Relaxed structures: P4/mbm YB4(001) on P-1 Ca2V2O7(101)

1 cell of YB4(001) on 1 of Ca2V2O7(101), with [010] along [010]; the film is strained by +2.7% and −3.5% in the plane and +0.4% along its normal. The learned potential PET-MAD placed the film on the substrate, for up to three pairs of terminations. DFT then relaxed up to 6 Å on each side of the interface, with the rest of the substrate held and the rest of the film rigid, and the same atoms of each slab alone.

The interface (48 B, 16 Ca, 56 O, 16 V and 12 Y atoms), relaxed in r2SCAN+rVV10:
148
Lattice="6.9153 0 0 -0.3245 7.2178 0 0 0 50.4" pbc="T T F"
O 3.728 1.116 7.327
Ca 5.85 1.218 8.092
O 1.129 1.813 8.349
V 2.56 0.858 8.499
O 1.918 6.483 8.75
O 5.535 2.959 9.523
O 5.548 6.729 9.453
O 3.378 1.235 10.114
Ca 0.791 3.172 10.333
O 3.06 3.957 10.376
V 4.203 2.744 10.556
V 6.239 6.677 10.969
O 0.404 5.375 11.109
Ca 2.722 6.163 11.056
O 0.493 0.954 11.345
O 4.763 2.652 12.14
O 4.929 6.436 12.073
O 0.947 3.08 12.637
O 2.596 0.37 12.844
V 1.275 1.339 13.193
O 2.957 4.828 13.154
Ca 5.305 4.503 13.425
Ca 4.665 0.888 13.763
O 0.077 0.565 14.032
V 1.782 4.042 14
O 0.448 5.014 14.326
O 2.114 2.294 14.55
O 5.176 2.798 15.08
O 4.694 6.179 15.166
O 2.569 4.405 15.828
Ca -0.027 6.465 16.048
O 2.287 7.167 16.101
V 3.383 5.882 16.259
V 5.782 2.761 16.672
O -0.038 1.477 16.83
Ca 2.276 2.178 16.883
O 6.596 4.239 17.103
O 4.471 2.465 17.764
O 3.988 5.846 17.851
O 0.135 6.349 18.381
O 1.801 3.63 18.605
O 2.496 0.86 18.899
V 0.468 4.602 18.931
Ca 4.824 0.537 19.168
Ca 3.86 4.141 19.506
V 1.3 0.076 19.742
O 6.187 3.818 19.775
O -0.033 1.048 20.068
O 1.308 5.546 20.293
O 4.371 6.051 20.823
O 4.213 2.213 20.909
O 2.087 0.44 21.57
Ca 6.407 2.5 21.791
O 1.806 3.201 21.843
V 2.901 1.917 22.001
V 4.976 6.014 22.415
O 6.072 4.729 22.573
Ca 1.47 5.431 22.625
O 6.114 0.273 22.846
O 3.665 5.717 23.507
O 3.507 1.88 23.593
O 6.569 2.384 24.123
O 0.995 6.882 24.348
O 1.691 4.113 24.641
V -0.014 0.637 24.674
Ca 4.018 3.79 24.91
Ca 3.398 0.172 25.202
V 0.466 3.367 25.458
O 5.396 7.106 25.577
O 6.059 4.357 25.802
O 0.874 1.616 25.988
O 4.067 1.995 26.564
O 3.336 5.561 26.755
O 1.255 3.737 27.311
Ca 5.537 5.819 27.571
V 2.034 5.194 27.835
O 0.888 6.447 27.81
Ca 1.009 1.568 28.199
V 4.508 2 28.195
O 5.368 3.548 28.453
O 5.702 0.795 28.695
O 3.088 1.629 29.065
O 2.602 4.972 29.417
V 6.141 3.952 30.103
O 0.393 2.587 30.302
O 5.609 5.671 30.295
O 4.556 3.157 30.771
Y 6.281 0.588 31.126
Ca 2.517 2.024 31.233
Y 3.445 5.396 31.412
B 1.227 6.865 32.014
B 4.856 3.189 32.142
B 1.513 5.567 33.245
B 4.429 0.204 33.253
B 1.268 0.865 33.302
B 4.655 1.925 33.283
B 6.135 2.947 33.279
B 3.622 3.464 33.345
B 5.102 4.47 33.308
B 0.024 6.518 33.257
B 2.445 7.113 33.253
B 0.851 2.557 33.431
B 1.976 3.877 33.373
B 5.298 6.193 33.392
B 4.891 3.188 34.472
B 1.246 6.812 34.454
Y 6.231 0.924 35.285
Y 0.108 4.516 35.312
Y 3.485 5.494 35.288
Y 2.696 1.921 35.353
B 4.872 3.205 36.109
B 1.238 6.812 36.101
B 4.429 0.24 37.303
B 1.243 0.849 37.302
B 4.664 1.944 37.301
B 0.824 2.561 37.301
B 6.096 2.962 37.301
B 3.628 3.456 37.304
B 1.987 3.864 37.302
B 5.063 4.476 37.303
B 1.571 5.572 37.301
B 5.295 6.177 37.302
B 0.029 6.516 37.303
B 2.454 7.125 37.301
B 4.864 3.21 38.497
B 1.242 6.819 38.501
Y 6.247 0.943 39.339
Y 2.732 1.87 39.347
Y 0.078 4.546 39.347
Y 3.474 5.472 39.338
B 4.864 3.209 40.119
B 1.241 6.817 40.126
B 4.425 0.233 41.217
B 5.292 6.182 41.213
B 1.232 0.843 41.324
B 4.684 1.935 41.317
B 0.834 2.563 41.268
B 6.09 2.933 41.317
B 3.633 3.482 41.317
B 1.973 3.851 41.264
B 5.038 4.482 41.318
B 1.571 5.571 41.321
B 0.01 6.559 41.335
B 2.468 7.074 41.335
B 4.86 3.208 42.566
B 1.239 6.815 42.583
Y 2.77 1.825 43.053
Y 0.035 4.591 43.059

The slab of P-1 Ca2V2O7(101) alone (16 Ca, 56 O and 16 V atoms), relaxed in r2SCAN+rVV10:
88
Lattice="6.9153 0 0 -0.3245 7.2178 0 0 0 38.4" pbc="T T F"
O 3.728 1.116 7.199
Ca 5.85 1.218 7.963
O 1.129 1.813 8.22
V 2.56 0.858 8.371
O 1.918 6.483 8.621
O 5.548 6.729 9.324
O 5.535 2.959 9.394
O 3.378 1.235 9.985
Ca 0.791 3.172 10.204
O 3.06 3.957 10.247
V 4.203 2.744 10.427
V 6.239 6.677 10.84
Ca 2.722 6.163 10.928
O 0.404 5.375 10.98
O 0.493 0.954 11.216
O 4.929 6.436 11.944
O 4.763 2.652 12.011
O 0.947 3.08 12.509
O 2.596 0.37 12.715
O 2.957 4.828 13.025
V 1.275 1.339 13.064
Ca 5.305 4.503 13.297
Ca 4.665 0.888 13.634
O 0.077 0.565 13.903
V 1.782 4.042 13.871
O 0.448 5.014 14.197
O 2.114 2.294 14.421
O 5.176 2.798 14.951
O 4.694 6.179 15.038
O 2.569 4.405 15.699
Ca -0.027 6.465 15.92
O 2.287 7.167 15.972
V 3.383 5.882 16.13
V 5.782 2.761 16.544
O -0.038 1.477 16.701
Ca 2.276 2.178 16.754
O 6.596 4.239 16.974
O 4.471 2.465 17.636
O 3.988 5.846 17.722
O 0.135 6.349 18.252
O 1.801 3.63 18.477
O 2.496 0.86 18.77
V 0.468 4.602 18.802
Ca 4.824 0.537 19.039
Ca 3.86 4.141 19.377
V 1.3 0.076 19.614
O 6.187 3.818 19.646
O -0.033 1.048 19.94
O 1.308 5.546 20.164
O 4.371 6.051 20.694
O 4.213 2.213 20.78
O 2.087 0.44 21.442
Ca 6.407 2.5 21.662
O 1.806 3.201 21.715
V 2.901 1.917 21.872
V 4.976 6.014 22.286
O 6.072 4.729 22.444
Ca 1.47 5.431 22.496
O 6.114 0.273 22.717
O 3.665 5.717 23.378
O 3.507 1.88 23.465
O 6.569 2.384 23.995
O 0.995 6.882 24.219
V -0.014 0.637 24.545
O 1.691 4.113 24.513
Ca 4.018 3.79 24.782
Ca 3.387 0.129 25.085
V 0.49 3.339 25.35
O 5.404 7.061 25.388
O 6.079 4.308 25.686
O 0.81 1.597 25.911
O 3.913 2.003 26.389
O 3.436 5.442 26.472
O 1.27 3.712 27.191
O 1.053 6.515 27.445
Ca 5.642 5.73 27.464
V 2.123 5.199 27.578
V 4.471 1.923 27.976
O 5.607 0.7 28.17
Ca 0.972 1.487 28.209
O 5.33 3.424 28.386
O 3.142 1.75 29.024
O 2.801 5.107 29.1
O 6.444 5.402 29.768
V 6.105 3.815 30.014
O 0.61 2.844 30.179
Ca 2.785 3.439 30.52
O 4.931 3.566 31.182

The strained slab of P4/mbm YB4(001) alone (48 B and 12 Y atoms), relaxed in r2SCAN+rVV10:
60
Lattice="6.9153 0 0 -0.3245 7.2178 0 0 0 25.6" pbc="T T F"
Y 6.359 1.095 7.055
Y 3.406 5.39 7.055
B 4.882 3.242 7.466
B 1.262 6.851 7.469
B 4.637 1.995 8.739
B 6.128 3.02 8.743
B 3.636 3.465 8.742
B 5.127 4.49 8.739
B 0.055 6.55 8.735
B 2.47 7.153 8.735
B 4.451 0.249 8.773
B 1.328 0.893 8.754
B 1.521 5.592 8.754
B 5.313 6.236 8.773
B 0.85 2.571 8.853
B 1.998 3.914 8.853
B 4.882 3.243 9.94
B 1.262 6.851 9.943
Y 6.256 0.974 10.758
Y 2.722 1.938 10.802
Y 0.128 4.547 10.802
Y 3.509 5.511 10.758
B 4.882 3.243 11.58
B 1.262 6.851 11.579
B 4.45 0.272 12.776
B 1.263 0.881 12.775
B 4.684 1.976 12.775
B 0.844 2.593 12.774
B 6.117 2.994 12.774
B 3.649 3.489 12.777
B 2.008 3.896 12.775
B 5.083 4.509 12.776
B 1.591 5.604 12.774
B 5.315 6.21 12.775
B 0.049 6.548 12.777
B 2.474 7.157 12.774
B 4.885 3.242 13.97
B 1.263 6.851 13.974
Y 6.267 0.976 14.812
Y 2.752 1.902 14.821
Y 0.099 4.579 14.82
Y 3.494 5.504 14.811
B 4.884 3.241 15.592
B 1.261 6.849 15.6
B 4.445 0.265 16.69
B 0.854 2.595 16.741
B 1.994 3.883 16.738
B 5.313 6.215 16.686
B 1.252 0.875 16.798
B 4.704 1.967 16.79
B 6.111 2.965 16.79
B 3.653 3.514 16.79
B 5.058 4.514 16.792
B 1.592 5.603 16.794
B 0.03 6.591 16.808
B 2.488 7.106 16.809
B 4.881 3.24 18.04
B 1.26 6.847 18.056
Y 2.79 1.857 18.526
Y 0.056 4.623 18.532

The interface (48 B, 16 Ca, 56 O, 16 V and 12 Y atoms), relaxed in r2SCAN+rVV10:
148
Lattice="6.9153 0 0 -0.3245 7.2178 0 0 0 50.4" pbc="T T F"
O 3.728 1.116 7.116
Ca 5.85 1.218 7.881
O 1.129 1.813 8.138
V 2.56 0.858 8.289
O 1.918 6.483 8.539
O 5.548 6.729 9.242
O 5.535 2.959 9.312
O 3.378 1.235 9.903
Ca 0.791 3.172 10.122
O 3.06 3.957 10.165
V 4.203 2.744 10.345
Ca 2.722 6.163 10.845
V 6.239 6.677 10.758
O 0.404 5.375 10.898
O 0.493 0.954 11.134
O 4.763 2.652 11.929
O 4.929 6.436 11.862
O 0.947 3.08 12.427
O 2.596 0.37 12.633
O 2.957 4.828 12.943
V 1.275 1.339 12.982
Ca 5.305 4.503 13.215
Ca 4.665 0.888 13.552
O 0.077 0.565 13.821
V 1.782 4.042 13.789
O 0.448 5.014 14.115
O 2.114 2.294 14.339
O 5.176 2.798 14.869
O 4.694 6.179 14.956
O 2.569 4.405 15.617
Ca -0.027 6.465 15.838
O 2.287 7.167 15.89
V 3.383 5.882 16.048
V 5.782 2.761 16.462
O -0.038 1.477 16.619
Ca 2.276 2.178 16.672
O 6.596 4.239 16.892
O 4.471 2.465 17.554
O 3.988 5.846 17.64
O 0.135 6.349 18.17
O 1.801 3.63 18.394
O 2.496 0.86 18.688
V 0.468 4.602 18.72
Ca 4.824 0.537 18.957
Ca 3.86 4.141 19.295
V 1.3 0.076 19.532
O 6.187 3.818 19.564
O -0.033 1.048 19.857
O 1.308 5.546 20.082
O 4.371 6.051 20.612
O 4.213 2.213 20.698
O 2.087 0.44 21.36
Ca 6.407 2.5 21.58
O 1.806 3.201 21.632
V 2.901 1.917 21.79
V 4.976 6.014 22.204
O 6.072 4.729 22.362
Ca 1.47 5.431 22.414
O 6.114 0.273 22.635
O 3.665 5.717 23.296
O 3.507 1.88 23.383
O 6.569 2.384 23.912
O 0.995 6.882 24.137
O 1.691 4.113 24.431
V -0.014 0.637 24.463
Ca 4.018 3.79 24.7
Ca 3.403 0.22 24.95
V 0.49 3.247 25.213
O 5.412 7.097 25.367
O 0.975 1.618 25.843
O 6.11 4.122 25.884
O 3.352 5.508 26.206
O 4.062 2.048 26.476
V 2.134 5.33 27.426
Ca 5.433 5.704 27.376
O 0.824 6.417 27.388
O 1.532 3.715 27.557
Ca 0.958 1.333 28.092
V 4.511 1.808 28.088
O 5.707 0.613 28.244
O 3.053 5.561 28.81
O 3.105 1.398 28.958
O 5.062 3.29 28.967
Ca 2.64 3.52 29.594
O 0.615 2.397 30.469
V 6.082 3.456 30.63
O 6.282 5.215 30.935
O 3.058 4.181 31.574
Y 4.528 5.651 32.428
Y 0.441 1.25 32.474
Y 3.759 2.242 32.484
Y 1.181 4.847 32.474
B 5.949 3.394 32.978
B 2.304 7.114 33.029
B 3.848 0.152 34.285
B 5.491 0.466 34.288
B 2.333 1.106 34.328
B 5.715 2.191 34.294
B 0.247 3.189 34.309
B 4.704 3.724 34.32
B 6.161 4.71 34.292
B 2.617 5.833 34.335
B 6.377 6.434 34.328
B 1.099 6.793 34.308
B 1.897 2.812 34.352
B 3.058 4.127 34.475
B 5.933 3.457 35.494
B 2.325 7.074 35.511
Y 0.383 1.171 36.313
Y 3.766 2.172 36.324
Y 1.172 4.764 36.311
Y 4.569 5.757 36.315
B 5.925 3.463 37.134
B 2.313 7.066 37.14
B 3.844 0.157 38.33
B 5.495 0.49 38.332
B 2.309 1.099 38.331
B 5.73 2.194 38.33
B 1.89 2.811 38.33
B 0.247 3.212 38.33
B 4.694 3.706 38.333
B 3.053 4.114 38.331
B 6.129 4.727 38.331
B 2.637 5.822 38.33
B 6.361 6.427 38.331
B 1.095 6.766 38.332
B 5.93 3.461 39.536
B 2.309 7.069 39.537
Y 0.411 1.21 40.329
Y 3.805 2.117 40.326
Y 1.138 4.799 40.326
Y 4.525 5.703 40.326
B 5.929 3.461 41.193
B 2.307 7.068 41.194
B 5.51 0.466 42.116
B 1.921 2.812 42.123
B 3.014 4.101 42.12
B 6.339 6.451 42.11
B 3.916 0.127 42.328
B 2.335 1.165 42.331
B 5.728 2.13 42.309
B 0.312 3.178 42.329
B 4.621 3.721 42.325
B 6.117 4.791 42.315
B 2.602 5.749 42.323
B 1.02 6.776 42.315
B 5.925 3.459 43.259
B 2.301 7.063 43.269

The strained slab of P4/mbm YB4(001) alone (48 B and 12 Y atoms), relaxed in r2SCAN+rVV10:
60
Lattice="6.9153 0 0 -0.3245 7.2178 0 0 0 24" pbc="T T F"
Y 3.76 2.105 6.601
Y 1.11 4.758 6.6
Y 0.374 1.182 6.686
Y 4.496 5.68 6.686
B 5.893 3.431 7.141
B 2.273 7.04 7.134
B 3.807 0.116 8.431
B 5.445 0.458 8.448
B 2.28 1.067 8.441
B 5.669 2.173 8.442
B 1.852 2.76 8.444
B 0.205 3.151 8.437
B 4.666 3.711 8.437
B 3.019 4.102 8.444
B 6.118 4.689 8.442
B 2.591 5.795 8.441
B 6.34 6.404 8.448
B 1.063 6.746 8.431
B 5.893 3.431 9.638
B 2.273 7.04 9.639
Y 0.357 1.159 10.434
Y 3.738 2.123 10.424
Y 1.133 4.738 10.424
Y 4.514 5.703 10.434
B 5.893 3.431 11.272
B 2.272 7.039 11.27
B 3.81 0.127 12.458
B 5.461 0.461 12.46
B 2.274 1.069 12.459
B 5.695 2.164 12.458
B 1.855 2.782 12.458
B 0.213 3.183 12.458
B 4.66 3.677 12.461
B 3.019 4.084 12.459
B 6.094 4.697 12.459
B 2.602 5.793 12.458
B 6.326 6.398 12.459
B 1.06 6.737 12.46
B 5.896 3.431 13.664
B 2.274 7.04 13.665
Y 0.376 1.181 14.457
Y 3.77 2.087 14.454
Y 1.104 4.769 14.454
Y 4.49 5.673 14.454
B 5.894 3.431 15.321
B 2.273 7.039 15.322
B 5.475 0.436 16.244
B 2.98 4.071 16.248
B 6.304 6.421 16.238
B 1.886 2.783 16.251
B 5.693 2.1 16.437
B 6.082 4.761 16.443
B 0.985 6.746 16.443
B 3.881 0.098 16.456
B 2.3 1.136 16.459
B 0.278 3.149 16.457
B 4.586 3.692 16.453
B 2.567 5.719 16.451
B 5.891 3.429 17.387
B 2.266 7.033 17.397

The interface (48 B, 16 Ca, 56 O, 16 V and 12 Y atoms), relaxed in r2SCAN+rVV10:
148
Lattice="6.9153 0 0 -0.3245 7.2178 0 0 0 50.4" pbc="T T F"
O 3.728 1.116 7.176
Ca 5.85 1.218 7.94
O 1.129 1.813 8.197
V 2.56 0.858 8.348
O 1.918 6.483 8.598
O 5.548 6.729 9.301
O 5.535 2.959 9.371
O 3.378 1.235 9.962
Ca 0.791 3.172 10.181
O 3.06 3.957 10.224
V 4.203 2.744 10.405
V 6.239 6.677 10.817
Ca 2.722 6.163 10.905
O 0.404 5.375 10.957
O 0.493 0.954 11.194
O 4.929 6.436 11.921
O 4.763 2.652 11.989
O 0.947 3.08 12.486
O 2.596 0.37 12.692
V 1.275 1.339 13.041
O 2.957 4.828 13.002
Ca 5.305 4.503 13.274
Ca 4.665 0.888 13.612
V 1.782 4.042 13.848
O 0.077 0.565 13.88
O 0.448 5.014 14.174
O 2.114 2.294 14.399
O 5.176 2.798 14.929
O 4.694 6.179 15.015
O 2.569 4.405 15.676
Ca -0.027 6.465 15.897
O 2.287 7.167 15.949
V 3.383 5.882 16.107
V 5.782 2.761 16.521
O -0.038 1.477 16.679
Ca 2.276 2.178 16.731
O 6.596 4.239 16.951
O 4.471 2.465 17.613
O 3.988 5.846 17.699
O 0.135 6.349 18.229
O 1.801 3.63 18.454
O 2.496 0.86 18.747
V 0.468 4.602 18.78
Ca 4.824 0.537 19.016
Ca 3.86 4.141 19.354
V 1.3 0.076 19.591
O 6.187 3.818 19.623
O -0.033 1.048 19.917
O 1.308 5.546 20.141
O 4.371 6.051 20.671
O 4.213 2.213 20.757
O 2.087 0.44 21.419
Ca 6.407 2.5 21.639
O 1.806 3.201 21.692
V 2.901 1.917 21.85
V 4.976 6.014 22.263
O 6.072 4.729 22.421
Ca 1.47 5.431 22.474
O 6.114 0.273 22.694
O 3.507 1.88 23.442
O 3.665 5.717 23.355
O 6.569 2.384 23.972
O 0.995 6.882 24.196
V -0.014 0.637 24.522
O 1.691 4.113 24.49
Ca 4.018 3.79 24.759
Ca 3.392 0.187 25.07
V 0.499 3.338 25.337
O 5.387 7.085 25.388
O 6.078 4.304 25.696
O 0.87 1.575 25.856
O 4.008 2.117 26.413
O 3.358 5.508 26.519
O 1.292 3.651 27.163
Ca 5.553 5.797 27.374
V 2.094 5.124 27.653
O 0.919 6.373 27.677
V 4.521 2.069 28.026
Ca 1.056 1.415 28.132
O 5.614 0.788 28.197
O 5.475 3.6 28.552
O 3.15 1.841 28.951
O 2.798 4.912 29.146
O 0.584 2.456 30.145
V 6.189 3.48 30.207
O 0.078 4.998 30.749
O 4.792 2.593 30.917
Ca 2.524 3.534 30.93
B 0.427 5.313 32.087
B 4.506 2.014 32.171
B 4.119 0.566 33.216
B 1.857 5.666 33.174
B 3.082 2.059 33.256
B 0.931 4.123 33.318
B 0.341 6.646 33.259
B 5.581 1.565 33.389
B 6.302 5.126 33.413
B 3.499 6.058 33.377
B 0.285 1.137 33.502
B 1.419 2.45 33.48
B 4.51 3.113 33.483
B 4.684 4.802 33.55
B 4.274 1.768 34.495
B 0.702 5.41 34.46
Y 2.151 0.467 35.22
Y 5.338 6.76 35.241
Y 6.449 3.109 35.329
Y 2.89 4.055 35.283
B 4.262 1.76 36.138
B 0.7 5.419 36.116
B 4.071 0.519 37.336
B 0.262 1.143 37.332
B 5.52 1.526 37.321
B 3.045 2.049 37.332
B 1.399 2.452 37.349
B 4.499 3.051 37.317
B 0.979 4.159 37.326
B 4.732 4.768 37.335
B 6.37 5.124 37.303
B 1.899 5.695 37.326
B 0.372 6.661 37.318
B 3.537 6.024 37.356
B 4.29 1.798 38.524
B 0.668 5.407 38.524
Y 2.133 0.488 39.339
Y 6.443 3.105 39.338
Y 2.911 4.072 39.33
Y 5.335 6.734 39.33
B 4.289 1.796 40.136
B 0.667 5.406 40.134
B 4.059 0.543 41.34
B 0.248 1.129 41.336
B 5.511 1.528 41.346
B 3.065 2.065 41.345
B 1.412 2.466 41.334
B 4.517 3.049 41.342
B 0.976 4.163 41.335
B 4.737 4.763 41.324
B 6.375 5.112 41.346
B 1.871 5.7 41.346
B 3.511 6.046 41.327
B 0.356 6.647 41.34
B 4.287 1.797 42.658
B 0.665 5.405 42.659
Y 2.897 4.056 43.107
Y 5.348 6.756 43.109
Y 2.141 0.478 43.181
Y 6.431 3.128 43.186

The strained slab of P4/mbm YB4(001) alone (48 B and 12 Y atoms), relaxed in r2SCAN+rVV10:
60
Lattice="6.9153 0 0 -0.3245 7.2178 0 0 0 24" pbc="T T F"
B 4.302 1.817 6.614
B 0.682 5.426 6.61
B 5.615 1.556 7.542
B 2.989 2.077 7.542
B 0.984 4.105 7.545
B 6.298 5.148 7.549
B 1.981 5.704 7.549
B 0.38 6.747 7.545
B 4.103 0.483 7.556
B 4.5 3.152 7.556
B 0.295 1.169 7.772
B 1.394 2.464 7.772
B 4.712 4.809 7.755
B 3.566 6.044 7.756
B 4.302 1.818 8.66
B 0.682 5.426 8.659
Y 2.921 4.082 9.544
Y 5.359 6.771 9.543
Y 2.143 0.516 9.551
Y 6.462 3.119 9.552
B 4.302 1.818 10.333
B 0.682 5.426 10.329
B 4.086 0.553 11.533
B 5.539 1.55 11.539
B 3.067 2.084 11.54
B 4.519 3.083 11.533
B 0.99 4.176 11.54
B 6.377 5.138 11.528
B 1.903 5.715 11.528
B 0.374 6.678 11.54
B 0.274 1.161 11.554
B 1.416 2.475 11.555
B 4.737 4.798 11.57
B 3.542 6.055 11.57
B 4.304 1.819 12.735
B 0.682 5.428 12.735
Y 2.147 0.509 13.55
Y 6.458 3.126 13.549
Y 2.926 4.093 13.541
Y 5.35 6.755 13.541
B 4.304 1.817 14.347
B 0.682 5.427 14.345
B 0.262 1.15 15.547
B 1.427 2.486 15.545
B 0.991 4.184 15.546
B 4.751 4.784 15.535
B 3.525 6.068 15.539
B 4.074 0.565 15.551
B 5.525 1.549 15.557
B 3.08 2.086 15.556
B 4.532 3.07 15.553
B 6.39 5.133 15.557
B 1.885 5.721 15.557
B 0.371 6.668 15.551
B 4.301 1.818 16.869
B 0.68 5.426 16.871
Y 2.912 4.077 17.318
Y 5.363 6.777 17.321
Y 2.155 0.499 17.392
Y 6.446 3.149 17.398
